Relaxed structures from a DFT study of Ni on Al's site at the antiphase boundary on (111) in Al3Sc (Pm-3m); with a shift of 1/2[1-10]

They can include metastable forms, forms that only their symmetry keeps from distorting, and reference structures, such as a clean host or a free molecule. Many lattices were held, and may come from another functional. Learned potentials proposed many of the starting structures, and made any amorphous part.

A periodic cell with the fault and a point defect at one site (89 Al, 1 Ni and 30 Sc atoms), relaxed in r2SCAN:
120
Lattice="8.668 -5.0045 0 0 10.0089 0 -1.3233 -0.764 23.8089" pbc="T T T"
Sc 5.723 -3.368 1.205
Al 1.39 -0.865 1.209
Al 4.277 -0.864 1.209
Al 7.167 -0.865 1.207
Al -0.056 1.638 1.207
Sc 2.833 1.638 1.203
Al 5.722 1.638 1.208
Al 1.388 4.14 1.207
Al 4.279 4.14 1.208
Al 7.168 4.14 1.207
Sc -0.056 6.642 1.205
Al 2.833 6.645 1.208
Al 7.164 -4.201 3.579
Sc 2.834 -1.696 3.571
Al 5.722 -1.702 3.579
Al 1.391 0.806 3.58
Al 4.272 0.806 3.582
Al 7.17 0.806 3.578
Sc -0.057 3.307 3.562
Al 2.832 3.303 3.58
Sc 5.721 3.304 3.567
Al 1.384 5.812 3.579
Al 4.281 5.812 3.58
Al -0.058 8.306 3.582
Al 4.279 -2.523 5.949
Al 7.174 -2.528 5.943
Al 1.391 2.475 5.941
Al 7.162 2.469 5.949
Al -0.057 4.977 5.938
Al 5.722 4.975 5.94
Al 1.393 7.481 5.95
Sc -0.055 -0.032 5.954
Al 2.838 -0.032 5.959
Sc 5.721 -0.029 5.954
Al 4.286 2.476 5.957
Sc 2.834 4.981 5.951
Sc 5.729 -3.364 8.318
Al 1.386 -0.863 8.326
Al 7.165 -0.87 8.299
Al -0.05 1.628 8.314
Sc 2.833 1.648 8.323
Al 4.274 4.147 8.31
Al 7.18 4.143 8.312
Al 1.408 4.154 8.315
Sc -0.071 6.637 8.327
Al 2.834 6.646 8.313
Al 4.325 -0.798 8.41
Al 5.683 1.6 8.375
Sc 2.853 -1.707 10.603
Sc -0.046 3.316 10.579
Sc 5.738 3.323 10.595
Al 5.711 -1.638 10.749
Al 7.049 0.795 10.688
Al 4.294 5.814 10.728
Al 7.19 -4.18 10.771
Al 1.531 0.83 10.75
Ni 4.352 0.764 10.75
Al 2.883 3.258 10.769
Al 1.391 5.813 10.772
Al -0.04 8.312 10.775
Al 2.983 0.038 12.977
Al 5.734 0.034 12.965
Al 4.372 -2.5 13.075
Al 0.058 0.038 13.079
Al 1.467 2.547 13.08
Al 7.259 2.528 13.069
Al 0.006 5.04 13.06
Al 2.917 5.028 13.096
Al 5.811 5.029 13.077
Sc 4.362 2.533 13.242
Sc 7.252 -2.474 13.265
Sc 1.484 7.538 13.272
Al 5.824 -3.304 15.539
Al 1.516 -0.78 15.531
Sc 4.396 -0.789 15.509
Al 7.278 -0.78 15.528
Al 0.069 1.711 15.535
Al 2.934 1.703 15.526
Al 5.846 1.709 15.515
Sc 1.496 4.217 15.531
Al 4.396 4.217 15.528
Sc 7.293 4.214 15.526
Al 0.044 6.708 15.541
Al 2.957 6.712 15.537
Al 7.287 -4.13 17.913
Al 2.944 -1.633 17.901
Al 5.838 -1.628 17.909
Sc 1.509 0.875 17.896
Al 4.394 0.876 17.904
Sc 7.282 0.875 17.894
Al 0.048 3.372 17.903
Al 2.951 3.376 17.909
Al 5.83 3.371 17.9
Al 1.505 5.881 17.913
Sc 4.397 5.877 17.898
Al 0.065 8.381 17.91
Al 4.4 -2.457 20.271
Sc 7.288 -2.462 20.29
Al 0.063 0.039 20.275
Al 2.96 0.039 20.27
Al 5.84 0.04 20.274
Al 1.509 2.548 20.271
Sc 4.4 2.542 20.288
Al 7.288 2.547 20.272
Al 0.067 5.044 20.271
Al 2.952 5.044 20.275
Al 5.849 5.042 20.272
Sc 1.51 7.547 20.29
Al 5.843 -3.297 22.646
Al 1.51 -0.795 22.647
Sc 4.398 -0.794 22.648
Al 7.288 -0.795 22.646
Al 0.063 1.709 22.646
Al 2.954 1.708 22.645
Al 5.842 1.708 22.646
Sc 1.51 4.21 22.648
Al 4.399 4.209 22.646
Sc 7.289 4.21 22.648
Al 0.064 6.712 22.646
Al 2.953 6.713 22.647

A periodic cell with the fault and a point defect at one site (89 Al, 1 Ni and 30 Sc atoms), relaxed in r2SCAN:
120
Lattice="8.668 -5.0045 0 0 10.0089 0 -1.3233 -0.764 23.8089" pbc="T T T"
Sc 5.718 -3.371 1.208
Al 1.386 -0.87 1.209
Al 4.274 -0.869 1.211
Al 7.165 -0.869 1.209
Al -0.06 1.635 1.209
Sc 2.829 1.633 1.204
Al 5.718 1.634 1.208
Al 1.385 4.135 1.211
Al 4.274 4.135 1.208
Al 7.165 4.137 1.21
Sc -0.06 6.638 1.208
Al 2.829 6.639 1.209
Al 7.161 -4.202 3.583
Sc 2.831 -1.703 3.568
Al 5.721 -1.709 3.583
Al 1.389 0.802 3.578
Al 4.269 0.801 3.582
Al 7.165 0.801 3.579
Sc -0.059 3.303 3.568
Al 2.828 3.296 3.582
Sc 5.719 3.302 3.567
Al 1.381 5.809 3.583
Al 4.276 5.805 3.579
Al -0.059 8.302 3.583
Al 4.282 -2.537 5.943
Al 2.833 -0.033 5.945
Al 1.388 2.47 5.945
Al 7.169 2.472 5.943
Al -0.056 4.977 5.943
Al 5.725 4.972 5.943
Al 7.181 -2.529 5.956
Sc -0.051 -0.029 5.958
Sc 5.72 -0.03 5.953
Al 4.281 2.472 5.955
Sc 2.834 4.969 5.953
Al 1.4 7.483 5.956
Sc 5.735 -3.371 8.331
Al 4.286 -0.859 8.318
Al 7.156 -0.857 8.316
Al 1.374 -0.844 8.347
Al -0.043 1.612 8.347
Sc 2.82 1.628 8.331
Al 5.713 1.627 8.32
Al 1.4 4.141 8.318
Al 4.266 4.134 8.32
Al 7.179 4.145 8.303
Al 2.836 6.625 8.316
Sc -0.052 6.652 8.331
Sc 2.86 -1.704 10.587
Sc -0.046 3.329 10.587
Sc 5.755 3.323 10.582
Al 7.184 0.835 10.736
Al 4.315 5.804 10.736
Al 7.278 -4.189 10.77
Al 5.745 -1.689 10.774
Al 4.237 0.813 10.771
Al 2.823 3.262 10.771
Al 1.41 5.819 10.774
Al 0.012 8.397 10.77
Ni 1.447 0.835 11.189
Al 4.368 -2.493 13.073
Al 0.052 0.03 13.07
Al 2.92 -0.003 13.062
Al 5.795 0.016 13.086
Al 1.458 2.53 13.062
Al 7.263 2.528 13.059
Al 0.025 5.029 13.073
Al 2.912 5.01 13.086
Al 5.821 5.026 13.059
Sc 7.256 -2.478 13.277
Sc 4.36 2.517 13.257
Sc 1.482 7.523 13.277
Al 5.816 -3.31 15.546
Al 1.509 -0.792 15.54
Sc 4.387 -0.8 15.528
Al 7.276 -0.791 15.544
Al 0.069 1.703 15.54
Al 2.927 1.69 15.537
Al 5.846 1.704 15.532
Sc 1.5 4.199 15.528
Al 4.398 4.211 15.532
Sc 7.296 4.212 15.512
Al 0.041 6.692 15.546
Al 2.953 6.697 15.544
Al 7.281 -4.138 17.912
Al 2.939 -1.641 17.909
Al 5.834 -1.635 17.914
Sc 1.502 0.867 17.907
Al 4.39 0.869 17.913
Sc 7.278 0.868 17.905
Al 0.049 3.366 17.909
Al 2.947 3.368 17.913
Al 5.83 3.366 17.9
Al 1.501 5.87 17.914
Sc 4.391 5.869 17.905
Al 0.056 8.374 17.912
Al 4.393 -2.465 20.276
Sc 7.282 -2.469 20.291
Al 0.055 0.032 20.28
Al 2.954 0.032 20.276
Al 5.836 0.033 20.278
Al 1.505 2.542 20.276
Sc 4.393 2.536 20.29
Al 7.282 2.541 20.275
Al 0.062 5.037 20.276
Al 2.947 5.037 20.278
Al 5.842 5.036 20.275
Sc 1.503 7.541 20.291
Al 5.839 -3.302 22.648
Al 1.505 -0.802 22.648
Sc 4.394 -0.801 22.65
Al 7.283 -0.8 22.649
Al 0.058 1.704 22.648
Al 2.949 1.703 22.648
Al 5.838 1.703 22.649
Sc 1.504 4.206 22.65
Al 4.394 4.205 22.649
Al 0.059 6.707 22.648
Al 2.948 6.707 22.649
Sc 7.283 4.205 22.651

A periodic cell with the fault and a point defect at one site (89 Al, 1 Ni and 30 Sc atoms), relaxed in r2SCAN:
120
Lattice="8.668 -5.0045 0 0 10.0089 0 -1.3233 -0.764 23.8089" pbc="T T T"
Sc 5.717 -3.373 1.214
Al 1.384 -0.869 1.212
Al 4.275 -0.866 1.216
Al 7.163 -0.87 1.212
Al -0.063 1.631 1.217
Sc 2.828 1.633 1.215
Al 5.716 1.636 1.218
Al 1.383 4.136 1.214
Al 4.273 4.135 1.217
Al 7.16 4.136 1.219
Sc -0.063 6.638 1.211
Al 2.827 6.639 1.212
Al 7.149 -4.204 3.595
Sc 2.829 -1.697 3.567
Al 5.715 -1.7 3.582
Al 1.381 0.803 3.583
Al 4.266 0.814 3.598
Al 7.162 0.805 3.583
Sc -0.062 3.301 3.571
Al 2.829 3.297 3.591
Sc 5.711 3.308 3.586
Al 1.376 5.811 3.578
Al 4.277 5.809 3.588
Al -0.065 8.306 3.583
Al 4.279 -2.534 5.941
Al 7.163 -2.536 5.945
Al 2.833 -0.02 5.94
Al 7.175 2.465 5.936
Al -0.051 4.97 5.945
Sc 2.819 4.984 5.918
Al 1.397 7.479 5.947
Sc -0.068 -0.035 5.953
Sc 5.722 -0.021 5.952
Al 1.391 2.474 5.952
Al 4.288 2.539 6.047
Al 5.668 4.937 6.038
Sc 5.738 -3.338 8.319
Al 1.365 -0.877 8.305
Al 4.298 -0.854 8.301
Al 7.168 -0.847 8.3
Al -0.059 1.627 8.306
Sc 2.82 1.606 8.33
Al 5.681 1.707 8.293
Ni 4.294 4.117 8.279
Al 7.091 4.141 8.284
Al 1.543 4.15 8.324
Al 2.884 6.539 8.301
Sc -0.047 6.635 8.314
Sc 2.852 -1.707 10.561
Sc -0.029 3.324 10.563
Sc 5.732 3.314 10.579
Al 4.263 5.746 10.582
Al 1.402 0.806 10.741
Al 7.166 0.807 10.706
Al 2.886 3.329 10.694
Al 7.175 -4.187 10.769
Al 5.741 -1.706 10.777
Al 4.3 0.808 10.768
Al 1.395 5.831 10.777
Al -0.041 8.318 10.764
Al 4.368 -2.483 13.062
Al 0.042 0.029 13.122
Al 2.928 0.019 13.076
Al 5.824 0.03 13.11
Al 1.487 2.532 13.057
Al 7.255 2.528 13.071
Al 0.034 5.031 13.07
Al 2.944 5.039 13.068
Al 5.809 5.034 13.06
Sc 7.266 -2.477 13.275
Sc 4.369 2.529 13.269
Sc 1.479 7.538 13.278
Al 5.823 -3.311 15.548
Al 1.505 -0.79 15.548
Sc 4.394 -0.8 15.54
Al 7.287 -0.793 15.546
Al 0.069 1.701 15.544
Al 5.843 1.701 15.545
Sc 1.51 4.205 15.527
Al 4.396 4.212 15.544
Sc 7.282 4.205 15.542
Al 0.043 6.696 15.548
Al 2.958 6.705 15.543
Al 2.935 1.694 15.551
Al 7.282 -4.136 17.924
Al 2.938 -1.642 17.916
Al 5.841 -1.637 17.923
Sc 1.503 0.866 17.911
Al 4.392 0.869 17.922
Sc 7.282 0.867 17.909
Al 0.051 3.364 17.915
Al 2.95 3.367 17.919
Al 5.827 3.364 17.917
Al 1.503 5.871 17.92
Sc 4.393 5.871 17.91
Al 0.059 8.373 17.924
Al 4.395 -2.464 20.282
Sc 7.285 -2.469 20.301
Al 0.057 0.03 20.287
Al 2.952 0.031 20.284
Al 5.836 0.031 20.286
Al 1.505 2.539 20.282
Sc 4.393 2.535 20.301
Al 7.284 2.539 20.283
Al 0.064 5.036 20.281
Al 2.947 5.035 20.284
Al 5.842 5.036 20.283
Sc 1.505 7.538 20.299
Al 5.838 -3.303 22.655
Al 1.504 -0.801 22.656
Sc 4.394 -0.8 22.656
Al 7.282 -0.802 22.655
Al 0.058 1.701 22.657
Al 2.948 1.701 22.657
Al 5.836 1.702 22.658
Sc 1.504 4.202 22.653
Al 4.393 4.202 22.658
Sc 7.281 4.203 22.657
Al 0.059 6.705 22.654
Al 2.948 6.707 22.656

A periodic cell with the fault and a point defect at one site (89 Al, 1 Ni and 30 Sc atoms), relaxed in r2SCAN:
120
Lattice="8.668 -5.0045 0 0 10.0089 0 -1.3233 -0.764 23.8089" pbc="T T T"
Sc 5.736 -3.321 1.196
Al 4.27 -0.855 1.197
Al 7.172 -0.837 1.197
Al -0.063 1.649 1.197
Sc 2.805 1.612 1.197
Al 5.66 1.75 1.198
Ni 4.28 4.146 1.196
Al 7.043 4.147 1.198
Al 1.502 4.152 1.198
Al 2.884 6.549 1.196
Sc -0.061 6.65 1.195
Al 1.373 9.135 1.197
Sc 2.829 -1.703 3.535
Sc -0.049 3.321 3.536
Al 2.884 3.346 3.464
Al 4.274 5.753 3.46
Al 7.158 -4.189 3.556
Al 5.718 -1.701 3.564
Al 1.395 0.819 3.562
Al 4.268 0.816 3.557
Al 7.164 0.817 3.552
Sc 5.734 3.306 3.575
Al 1.376 5.822 3.562
Al -0.064 8.317 3.555
Al 4.276 -2.529 5.901
Al 7.182 -2.512 5.92
Sc -0.057 -0.016 5.928
Al 2.831 -0.028 5.915
Sc 5.719 -0.021 5.928
Al 1.395 2.487 5.9
Al 4.281 2.486 5.911
Al 7.169 2.481 5.92
Al -0.053 4.981 5.913
Sc 2.838 4.983 5.913
Al 5.72 4.989 5.906
Al 1.401 7.492 5.919
Sc 5.721 -3.353 8.291
Al 1.38 -0.847 8.288
Al 4.287 -0.846 8.281
Al 7.157 -0.849 8.288
Al -0.058 1.648 8.284
Al 5.72 1.642 8.289
Sc 2.832 1.653 8.291
Al 1.401 4.161 8.279
Al 4.267 4.157 8.285
Al 7.181 4.162 8.286
Al 2.83 6.648 8.284
Sc -0.057 6.656 8.297
Sc 2.847 -1.674 10.565
Sc -0.042 3.332 10.564
Sc 5.736 3.331 10.564
Al 1.393 0.823 10.71
Al 7.171 0.822 10.712
Al 4.282 5.827 10.707
Al 7.183 -4.172 10.766
Al 5.741 -1.676 10.766
Al 4.293 0.832 10.766
Al 2.851 3.33 10.764
Al 1.405 5.837 10.764
Al -0.038 8.335 10.768
Al 4.366 -2.463 13.071
Al 0.044 0.046 13.126
Al 2.922 0.036 13.07
Al 5.824 0.046 13.125
Al 1.476 2.541 13.069
Al 7.255 2.542 13.071
Al 0.033 5.041 13.069
Al 5.812 5.042 13.071
Al 2.935 5.05 13.123
Sc 7.259 -2.462 13.275
Sc 4.369 2.542 13.274
Sc 1.48 7.547 13.274
Al 1.499 -0.776 15.55
Sc 4.386 -0.784 15.542
Al 7.277 -0.777 15.549
Sc 1.496 4.219 15.538
Sc 7.275 4.219 15.543
Al 5.816 -3.296 15.554
Al 0.059 1.714 15.551
Al 2.928 1.71 15.556
Al 5.837 1.716 15.551
Al 4.388 4.227 15.552
Al 0.038 6.714 15.552
Al 2.949 6.72 15.55
Al 7.274 -4.123 17.927
Al 2.934 -1.621 17.921
Al 5.832 -1.62 17.923
Sc 1.498 0.884 17.913
Al 4.385 0.886 17.929
Sc 7.276 0.884 17.91
Al 0.042 3.38 17.918
Al 2.944 3.385 17.927
Al 5.82 3.381 17.924
Al 1.497 5.89 17.923
Sc 4.386 5.888 17.914
Al 0.054 8.39 17.923
Sc 7.276 -2.454 20.298
Al 4.387 -2.441 20.281
Al 0.044 0.046 20.284
Al 2.944 0.06 20.296
Al 5.825 0.051 20.286
Al 1.499 2.552 20.29
Sc 4.381 2.556 20.315
Al 7.273 2.559 20.283
Al 0.052 5.056 20.277
Al 2.944 5.055 20.293
Al 5.826 5.051 20.294
Sc 1.5 7.56 20.298
Al 5.826 -3.291 22.644
Al 1.499 -0.777 22.646
Al 5.839 1.714 22.647
Sc 1.483 4.229 22.617
Sc 4.387 -0.772 22.658
Al 7.28 -0.786 22.652
Al 0.056 1.717 22.652
Al 2.945 1.785 22.748
Al 4.332 4.185 22.747
Sc 7.266 4.214 22.657
Al 0.057 6.72 22.652
Al 2.944 6.721 22.652

A periodic cell with the fault and a point defect at one site (89 Al, 1 Ni and 30 Sc atoms), relaxed in r2SCAN:
120
Lattice="8.668 -5.0045 0 0 10.0089 0 -1.3233 -0.764 23.8089" pbc="T T T"
Al 8.549 -3.467 1.201
Sc 5.697 -3.33 1.2
Al 7.163 -0.864 1.201
Al 4.261 -0.846 1.201
Sc 2.826 1.639 1.199
Al 5.772 1.741 1.2
Al 1.392 4.124 1.201
Al 4.388 4.139 1.2
Ni 7.16 4.143 1.196
Sc -0.042 6.609 1.2
Al 2.827 6.645 1.2
Al 1.265 9.148 1.201
Al 7.157 -4.267 3.465
Sc 2.811 -1.695 3.54
Sc -0.067 3.291 3.541
Al -0.122 8.341 3.465
Al 5.713 -1.715 3.567
Al 1.387 0.806 3.564
Al 4.265 0.805 3.56
Al 7.162 0.804 3.557
Al 2.825 3.299 3.56
Sc 5.698 3.295 3.577
Al 1.367 5.812 3.567
Al 4.273 5.809 3.557
Al 4.259 -2.532 5.92
Al 7.164 -2.541 5.91
Sc -0.073 -0.039 5.917
Al 2.818 -0.038 5.917
Sc 5.713 -0.038 5.931
Al 1.372 2.466 5.917
Al 4.271 2.47 5.927
Al 7.16 2.466 5.909
Al -0.067 4.961 5.92
Sc 2.821 4.972 5.931
Al 5.712 4.973 5.909
Al 1.378 7.481 5.91
Sc 5.713 -3.372 8.295
Al 1.371 -0.867 8.288
Al 4.283 -0.861 8.289
Al 7.154 -0.87 8.288
Al -0.069 1.626 8.288
Sc 2.823 1.633 8.3
Al 5.71 1.624 8.293
Al 1.393 4.145 8.289
Al 4.258 4.139 8.293
Al 7.172 4.144 8.285
Sc -0.067 6.639 8.295
Al 2.82 6.635 8.288
Sc 2.842 -1.691 10.569
Sc -0.046 3.312 10.569
Sc 5.732 3.313 10.569
Al 1.388 0.805 10.712
Al 7.167 0.804 10.714
Al 4.276 5.81 10.714
Al 7.179 -4.188 10.768
Al 5.737 -1.693 10.77
Al 4.289 0.815 10.771
Al 2.847 3.313 10.771
Al 1.399 5.82 10.77
Al -0.041 8.316 10.768
Al 4.368 -2.476 13.075
Al 0.047 0.032 13.124
Al 2.923 0.024 13.074
Al 5.826 0.032 13.129
Al 1.478 2.527 13.074
Al 7.257 2.527 13.074
Al 0.035 5.027 13.075
Al 2.937 5.037 13.129
Al 5.813 5.029 13.074
Sc 7.259 -2.476 13.278
Sc 4.372 2.529 13.28
Sc 1.481 7.532 13.278
Sc 4.391 -0.794 15.546
Sc 1.503 4.209 15.546
Sc 7.281 4.21 15.542
Al 5.822 -3.304 15.559
Al 1.505 -0.787 15.552
Al 7.284 -0.786 15.553
Al 0.065 1.706 15.552
Al 2.934 1.7 15.56
Al 5.844 1.706 15.556
Al 4.394 4.217 15.556
Al 0.044 6.704 15.559
Al 2.956 6.71 15.553
Al 7.285 -4.125 17.927
Al 2.941 -1.631 17.922
Al 5.839 -1.623 17.931
Sc 1.507 0.877 17.914
Al 4.397 0.879 17.934
Sc 7.285 0.877 17.918
Al 0.052 3.373 17.922
Al 2.953 3.379 17.934
Al 5.83 3.373 17.926
Al 1.507 5.879 17.931
Sc 4.395 5.881 17.918
Al 0.064 8.382 17.927
Sc 7.288 -2.454 20.302
Al 4.4 -2.446 20.285
Al 0.067 0.046 20.284
Al 2.963 0.047 20.287
Al 5.843 0.054 20.302
Al 7.289 2.547 20.293
Al 1.515 2.554 20.287
Sc 4.406 2.552 20.319
Al 0.075 5.045 20.285
Al 2.962 5.044 20.303
Al 5.843 5.051 20.293
Sc 1.512 7.55 20.301
Al 7.286 -0.782 22.649
Al 2.946 1.708 22.65
Sc 7.303 4.223 22.621
Al 2.959 6.712 22.649
Al 5.84 -3.294 22.655
Al 1.505 -0.793 22.657
Sc 4.398 -0.777 22.66
Al 0.059 1.71 22.657
Sc 1.519 4.209 22.66
Al 0.061 6.716 22.655
Al 5.838 1.779 22.751
Al 4.454 4.177 22.75
